Relaxed surfaces of Ir3Ge7 (Im-3m)

Miller indices refer to the conventional cell with roughly a = 8.7 Å. A slab's termination, or an adsorbate's site, needn't be the most stable one. Unless it was free, the lattice is the bulk crystal's, which may come from another functional.

A (211) slab (42 Ge and 18 Ir atoms), relaxed in r2SCAN:
60
Lattice="7.5382 0 0 0 12.3099 0 0 0 24.9807" pbc="T T F"
Ge 1.494 4.123 6.998
Ge 2.859 0 7.318
Ge 3.799 4.482 7.886
Ge 3.705 7.816 8.116
Ge 0.653 6.218 8.312
Ge 5.797 1.974 8.426
Ir 5.551 6.173 8.43
Ge 5.769 10.384 8.424
Ir 3.368 2.057 8.524
Ir 3.359 10.259 8.555
Ge 6.709 4.176 9.435
Ge 6.685 8.187 9.433
Ir 6.667 0.002 9.598
Ir 1.695 4.022 9.589
Ir 1.694 8.241 9.57
Ge 1.16 10.758 9.626
Ge 4.165 0.017 9.668
Ge 1.2 1.504 9.684
Ge 3.751 3.129 10.746
Ge 2.417 6.126 10.682
Ge 4.927 6.139 10.77
Ge 3.764 9.226 10.771
Ge 6.295 1.569 11.585
Ge 6.295 10.753 11.596
Ir 0.782 12.305 11.83
Ge 0.818 4.104 11.92
Ir 5.823 4.075 11.906
Ge 0.827 8.191 11.914
Ir 5.824 8.235 11.9
Ge 3.292 0.005 11.954
Ge 6.759 6.15 13.027
Ge 1.695 2.051 13.061
Ir 4.228 2.08 13.075
Ir 4.227 10.23 13.081
Ge 1.686 10.274 13.067
Ir 1.731 6.16 13.151
Ge 3.756 4.585 13.395
Ge 3.756 7.712 13.385
Ge 5.124 0.016 14.211
Ge 6.3 3.026 14.235
Ge 6.287 9.239 14.21
Ge 0.096 0.029 14.298
Ge 1.312 4.651 15.296
Ge 5.886 6.138 15.313
Ir 0.818 2.133 15.392
Ir 3.384 6.152 15.382
Ge 1.353 7.706 15.355
Ir 0.819 10.224 15.41
Ge 3.342 1.979 15.546
Ge 3.366 10.277 15.548
Ir 6.692 8.206 16.426
Ir 6.683 4.098 16.457
Ge 4.254 4.181 16.554
Ge 4.282 8.081 16.556
Ir 4.5 12.291 16.551
Ge 1.86 12.246 16.669
Ge 6.346 10.649 16.865
Ge 6.252 1.673 17.095
Ge 7.192 6.155 17.663
Ge 1.019 2.032 17.983

A (211) slab (42 Ge and 18 Ir atoms), relaxed in r2SCAN with the first 20 atoms held:
60
Lattice="7.5382 0 0 0 12.3099 0 0 0 24.0923" pbc="T T F"
Ge 3.769 3.077 10.714
Ge 2.522 6.155 10.714
Ge 5.016 6.155 10.714
Ge 3.769 9.232 10.714
Ge 6.282 1.539 11.602
Ge 6.282 10.771 11.602
Ir 0.805 0 11.852
Ge 3.353 0 11.889
Ge 0.841 4.096 11.902
Ir 5.831 4.064 11.921
Ge 0.841 8.214 11.902
Ir 5.831 8.246 11.921
Ge 1.672 2.059 13.078
Ir 4.22 2.091 13.06
Ir 1.708 6.155 13.129
Ge 6.698 6.155 13.091
Ir 4.22 10.218 13.06
Ge 1.672 10.251 13.078
Ge 3.769 4.616 13.379
Ge 3.769 7.694 13.379
Ge 1.59 4.018 6.979
Ge 1.59 8.292 6.979
Ge 7.243 0 7.069
Ge 2.46 0 7.44
Ge 3.857 4.474 7.898
Ge 3.857 7.836 7.898
Ge 5.814 1.925 8.125
Ge 5.814 10.385 8.125
Ge 0.661 6.155 8.338
Ir 5.631 6.155 8.404
Ir 3.356 2.047 8.499
Ir 3.356 10.262 8.499
Ge 6.697 4.066 9.411
Ge 6.697 8.244 9.411
Ge 4.238 0 9.581
Ir 6.72 0 9.632
Ir 1.725 4.05 9.578
Ir 1.725 8.26 9.578
Ge 1.221 1.542 9.729
Ge 1.221 10.768 9.729
Ge 5.073 0 14.197
Ge 6.289 3.044 14.198
Ge 6.289 9.266 14.198
Ge 0.056 0 14.269
Ir 0.826 2.075 15.408
Ge 1.304 4.645 15.366
Ir 3.369 6.155 15.373
Ge 1.304 7.665 15.366
Ir 0.826 10.235 15.408
Ge 3.356 2.024 15.546
Ge 5.936 6.155 15.518
Ge 3.356 10.286 15.546
Ir 6.638 4.002 16.351
Ir 6.638 8.308 16.351
Ge 1.838 0 16.52
Ir 4.508 0 16.555
Ge 4.26 4.23 16.563
Ge 4.26 8.08 16.563
Ge 6.312 1.639 16.887
Ge 6.312 10.671 16.887

A (111) slab (70 Ge and 30 Ir atoms), relaxed in r2SCAN:
100
Lattice="12.3099 0 0 6.1549 10.6607 0 0 0 26.9024" pbc="T T F"
Ge 0 0 7.231
Ge 12.31 4.831 8.11
Ge 10.338 8.245 8.11
Ge 14.281 8.245 8.11
Ir 2.227 1.286 8.198
Ir 10.083 1.286 8.198
Ir 6.155 8.09 8.198
Ge 4.622 0.744 8.462
Ge 7.688 0.744 8.462
Ge 2.955 3.631 8.462
Ge 9.354 3.631 8.462
Ge 4.488 6.286 8.462
Ge 7.822 6.286 8.462
Ge 12.31 2.302 8.735
Ge 8.149 9.51 8.735
Ge 16.471 9.51 8.735
Ir 10.286 5.939 8.961
Ir 14.333 5.939 8.961
Ir 12.31 9.444 8.961
Ge 6.155 3.554 9.373
Ge 12.31 7.107 9.775
Ir 6.155 1.094 10.528
Ir 4.025 4.783 10.528
Ir 8.285 4.783 10.528
Ge 2.094 1.209 10.617
Ge 10.216 1.209 10.617
Ge 6.155 8.243 10.617
Ge 10.771 4.413 10.934
Ge 13.849 4.413 10.934
Ge 9.207 7.121 10.934
Ge 15.413 7.121 10.934
Ge 10.746 9.787 10.934
Ge 13.873 9.787 10.934
Ge 4.169 2.407 11.318
Ge 8.141 2.407 11.318
Ge 6.155 5.847 11.318
Ir 12.31 2.405 11.378
Ir 8.238 9.458 11.378
Ir 16.382 9.458 11.378
Ge 0 0 12.19
Ge 12.31 7.107 12.235
Ge 6.155 1.187 13.045
Ge 4.106 4.737 13.045
Ge 8.204 4.737 13.045
Ir 12.31 4.687 12.987
Ir 10.214 8.317 12.987
Ir 14.406 8.317 12.987
Ge 3.085 0 13.451
Ge 9.225 0 13.451
Ge 1.542 2.672 13.451
Ge 10.767 2.672 13.451
Ge 4.613 7.989 13.451
Ge 7.697 7.989 13.451
Ir 4.059 2.343 13.916
Ir 8.251 2.343 13.916
Ge 10.26 5.924 13.858
Ge 14.359 5.924 13.858
Ir 6.155 5.974 13.916
Ge 12.31 9.474 13.858
Ge 0 0 14.713
Ge 6.155 3.554 14.667
Ir 2.083 1.203 15.525
Ir 10.227 1.203 15.525
Ir 6.155 8.255 15.525
Ge 12.31 4.814 15.584
Ge 10.324 8.254 15.584
Ge 14.296 8.254 15.584
Ge 4.591 0.874 15.968
Ge 7.718 0.874 15.968
Ge 3.052 3.54 15.968
Ge 9.258 3.54 15.968
Ge 4.616 6.248 15.968
Ge 7.694 6.248 15.968
Ge 12.31 2.418 16.286
Ge 8.249 9.452 16.286
Ge 16.371 9.452 16.286
Ir 10.18 5.877 16.374
Ir 14.44 5.877 16.374
Ir 12.31 9.567 16.374
Ge 6.155 3.554 17.127
Ge 12.31 7.107 17.529
Ir 6.155 1.217 17.942
Ir 4.131 4.722 17.942
Ir 8.178 4.722 17.942
Ge 1.994 1.151 18.167
Ge 10.316 1.151 18.167
Ge 6.155 8.358 18.167
Ge 10.643 4.375 18.441
Ge 13.977 4.375 18.441
Ge 9.11 7.03 18.441
Ge 15.509 7.03 18.441
Ge 10.777 9.917 18.441
Ge 13.843 9.917 18.441
Ir 12.31 2.571 18.705
Ir 8.382 9.375 18.705
Ir 16.238 9.375 18.705
Ge 4.184 2.415 18.792
Ge 8.126 2.415 18.792
Ge 6.155 5.83 18.792
Ge 0 0 19.671

A (321) slab (70 Ge and 30 Ir atoms), relaxed in r2SCAN:
100
Lattice="7.5382 0 0 -2.5127 18.8037 0 0 0 27.1149" pbc="T T F"
Ge -1.264 16.623 7.299
Ge 1.266 0.818 7.81
Ir 0.633 17.926 7.842
Ge 3.244 18.001 7.782
Ge 0.372 5.334 7.899
Ge -1.006 9.358 8.315
Ge 1.849 15.711 8.424
Ir 4.415 15.801 8.543
Ge 3.317 3.248 8.624
Ir 0.908 3.097 8.733
Ge 4.244 0.921 9.24
Ge 1.266 9.616 9.271
Ir 6.785 0.966 9.372
Ge 3.294 7.067 9.352
Ir 0.866 7.121 9.477
Ge -1.329 14.456 9.543
Ge 6.233 3.407 9.882
Ge 5.631 11.216 9.939
Ir 3.046 11.159 10.137
Ge 0.019 17.465 10.138
Ge 5.068 17.545 10.105
Ge 1.687 4.914 10.217
Ir 4.185 4.921 10.153
Ge 1.263 12.819 10.153
Ge 6.243 6.379 10.516
Ge 1.32 1.683 10.725
Ge 4.194 9.012 10.778
Ge 3.345 15.243 10.762
Ir -0.824 8.86 10.876
Ir 0.794 15.197 10.874
Ge 4.113 12.956 11.531
Ge 5.876 0.469 11.631
Ir -0.867 13.034 11.603
Ir 3.365 0.487 11.694
Ge 3.821 3.021 11.834
Ge 1.234 7.764 11.853
Ir 5.837 4.487 12.342
Ge -0.127 10.73 12.339
Ge 3.8 6.078 12.392
Ge 2.383 10.693 12.432
Ge -1.269 15.434 12.379
Ge 1.688 17.005 12.404
Ir 4.218 17.003 12.443
Ge 0.806 4.474 12.457
Ge 1.209 13.759 12.945
Ge -1.234 18.485 13.022
Ir 1.749 2.208 13.196
Ge 6.734 2.264 13.175
Ir 3.304 8.475 13.17
Ge 5.839 8.496 13.186
Ge -0.813 6.278 13.929
Ir 1.721 6.299 13.945
Ge 5.829 12.51 13.94
Ir 3.277 12.566 13.918
Ge 3.747 15.093 14.093
Ge 3.817 1.015 14.17
Ge 2.642 4.081 14.682
Ge 1.226 8.696 14.723
Ge 4.22 10.3 14.658
Ir -1.705 16.575 14.671
Ge 0.824 16.573 14.711
Ge 3.782 18.144 14.736
Ge 5.152 4.045 14.775
Ir -0.811 10.288 14.773
Ge 3.791 7.011 15.262
Ge 1.205 11.754 15.281
Ir 1.661 14.287 15.421
Ir 5.892 1.741 15.512
Ge -0.85 14.306 15.484
Ge 0.912 1.818 15.584
Ir 5.85 5.914 16.239
Ir 1.719 18.381 16.241
Ge 0.832 5.763 16.337
Ge 3.706 13.091 16.39
Ge -0.832 18.335 16.353
Ge 6.321 8.396 16.599
Ge 3.338 9.861 16.898
Ge 3.763 1.956 16.962
Ir 1.979 3.615 16.978
Ir 0.841 9.853 16.962
Ge 4.983 16.033 17.01
Ge 2.494 16.113 16.976
Ge 6.933 3.559 17.176
Ge -1.208 11.367 17.233
Ge 6.354 0.318 17.572
Ir 4.16 7.653 17.638
Ir -1.76 13.808 17.743
Ge 3.759 5.158 17.844
Ge 1.732 7.708 17.763
Ge 0.782 13.853 17.875
Ir 4.117 11.678 18.381
Ge 1.708 11.527 18.49
Ir -1.902 17.777 18.572
Ge 0.664 17.867 18.691
Ge 6.032 5.416 18.799
Ge 4.654 9.441 19.215
Ge 3.759 13.956 19.305
Ge -0.732 15.577 19.333
Ir 1.88 15.652 19.272
Ge 3.777 16.955 19.816

A (110) slab (28 Ge and 12 Ir atoms), relaxed in r2SCAN:
40
Lattice="7.5382 0 0 -2.5127 7.1071 0 0 0 26.6299" pbc="T T F"
Ge 3.769 0 7.298
Ge 1.599 2.507 8.111
Ge 3.426 4.6 8.111
Ir 4.195 2.137 8.246
Ir 0.831 4.97 8.246
Ge 6.328 0.963 8.736
Ge -1.303 6.144 8.736
Ge 5.014 3.533 10.178
Ge 0.011 3.574 10.178
Ir 0.794 1.149 10.286
Ge 3.298 1.152 10.279
Ge 1.727 5.955 10.279
Ir 4.231 5.958 10.286
Ge 6.274 0.893 11.763
Ge -1.248 6.214 11.763
Ge 1.666 2.38 12.299
Ir 4.22 2.352 12.332
Ge 3.359 4.727 12.299
Ir 0.806 4.755 12.332
Ge 3.769 0 13.335
Ge -1.256 3.554 13.295
Ge 0.847 1.173 14.331
Ir 5.831 1.201 14.298
Ir -0.806 5.906 14.298
Ge 4.179 5.934 14.331
Ge 3.777 2.66 14.867
Ge 1.248 4.447 14.867
Ir 1.718 2.405 16.344
Ir 3.307 4.702 16.344
Ge -0.786 2.401 16.351
Ge 5.811 4.706 16.351
Ge 5.037 0.02 16.452
Ge -0.011 7.087 16.452
Ge 3.723 2.59 17.894
Ge 1.303 4.517 17.894
Ir 5.856 1.417 18.383
Ir -0.831 5.691 18.383
Ge 0.914 1.047 18.519
Ge 4.112 6.06 18.519
Ge -1.256 3.554 19.332
